Relaxed structures: Na2MgSe2

In Na2MgSe2, a fraction x of the Se atoms was replaced by S. Every composition used one cell of 10 atoms with 4 of these sites, and the atoms and the lattice relaxed.

Na2MgSe2 (P-4m2), relaxed in PBEsol (VASP):
{"group": "P-4m2", "cell": {"a": 4.555, "c": 6.69}, "sites": [["Mg", "1c", 0.5, 0.5, 0.5], ["Na", "1a", 0, 0, 0], ["Na", "1d", 0, 0, 0.5], ["Se", "2g", 0, 0.5, 0.7175]]}

Na2MgSe2 (P-4m2), relaxed in LAK (VASP):
{"group": "P-4m2", "cell": {"a": 4.581, "c": 6.629}, "sites": [["Mg", "1c", 0.5, 0.5, 0.5], ["Na", "1a", 0, 0, 0], ["Na", "1d", 0, 0, 0.5], ["Se", "2g", 0, 0.5, 0.7176]]}

Na2MgSe2 (P-4m2), relaxed in PBEsol+D3(BJ) (SIESTA):
{"group": "P-4m2", "cell": {"a": 4.509, "c": 6.537}, "sites": [["Mg", "1c", 0.5, 0.5, 0.5], ["Na", "1a", 0, 0, 0], ["Na", "1d", 0, 0, 0.5], ["Se", "2g", 0, 0.5, 0.725]]}

Na4Mg2Se3S (Fmm2), relaxed in PBEsol+D3(BJ) (SIESTA):
{"group": "Fmm2", "cell": {"a": 8.911, "b": 8.968, "c": 12.915}, "sites": [["Mg", "8c", 0, 0.2457, 0.9967], ["Na", "8d", 0.2355, 0, 0.7521], ["Na", "8d", 0.2498, 0, 0.4995], ["S", "4a", 0, 0, 0.8953], ["Se", "4a", 0, 0, 0.3827], ["Se", "8b", 0.25, 0.25, 0.1128]]}

Na2MgSeS (I212121), relaxed in PBEsol+D3(BJ) (SIESTA):
{"group": "I2_12_12_1", "cell": {"a": 6.258, "b": 6.275, "c": 12.752}, "sites": [["Mg", "4b", 0.25, 0.0082, 0], ["Na", "4a", 0.2201, 0.5, 0.75], ["Na", "4b", 0.25, 0.4994, 0.5], ["S", "4c", 0, 0.25, 0.8953], ["Se", "4c", 0, 0.25, 0.3822]]}

Na4Mg2SeS3 (Fmm2), relaxed in PBEsol+D3(BJ) (SIESTA):
{"group": "Fmm2", "cell": {"a": 8.754, "b": 8.815, "c": 12.635}, "sites": [["Mg", "8d", 0.2459, 0, 0.9966], ["Na", "8c", 0, 0.2358, 0.2518], ["Na", "8c", 0, 0.2497, 0.4995], ["S", "4a", 0, 0, 0.1045], ["S", "8b", 0.25, 0.25, 0.3909], ["Se", "4a", 0, 0, 0.6178]]}

Na2MgS2 (P-4m2), relaxed in PBEsol (VASP):
{"group": "P-4m2", "cell": {"a": 4.388, "c": 6.378}, "sites": [["Mg", "1c", 0.5, 0.5, 0.5], ["Na", "1a", 0, 0, 0], ["Na", "1d", 0, 0, 0.5], ["S", "2g", 0, 0.5, 0.7114]]}

Na2MgS2 (P-4m2), relaxed in LAK (VASP):
{"group": "P-4m2", "cell": {"a": 4.383, "c": 6.278}, "sites": [["Mg", "1c", 0.5, 0.5, 0.5], ["Na", "1a", 0, 0, 0], ["Na", "1d", 0, 0, 0.5], ["S", "2g", 0, 0.5, 0.7126]]}

Na2MgS2 (P-4m2), relaxed in PBEsol+D3(BJ) (SIESTA):
{"group": "P-4m2", "cell": {"a": 4.355, "c": 6.258}, "sites": [["Mg", "1c", 0.5, 0.5, 0.5], ["Na", "1a", 0, 0, 0], ["Na", "1d", 0, 0, 0.5], ["S", "2g", 0, 0.5, 0.718]]}
